Relaxed structures from a DFT study of the gas-phase ligand exchange ScCl3 + SiH(CH3)3 → ScHCl2 + SiCl(CH3)3

They can include metastable forms and fragments. Learned potentials proposed many of the starting structures.

The reactants' complex (3 C, 3 Cl, 10 H, 1 Sc and 1 Si atoms, singlet), relaxed in ωB97X-D3(BJ):
18
pbc="F F F"
Sc 0.261 -2.269 1.509
Cl 0.142 -2.062 3.775
Cl -1.448 -3.37 0.462
Cl 2.356 -2.349 0.581
C -1.608 1.566 -0.023
H -1.643 2.261 -0.878
H -1.595 2.163 0.901
H -2.529 0.964 -0.036
Si -0.102 0.485 -0.152
H -0.215 -0.369 1.117
C -0.149 -0.64 -1.629
H -1.084 -1.217 -1.672
H -0.084 -0.019 -2.537
H 0.698 -1.343 -1.641
C 1.5 1.403 0.033
H 1.628 2.102 -0.81
H 2.351 0.706 0.035
H 1.522 1.986 0.966
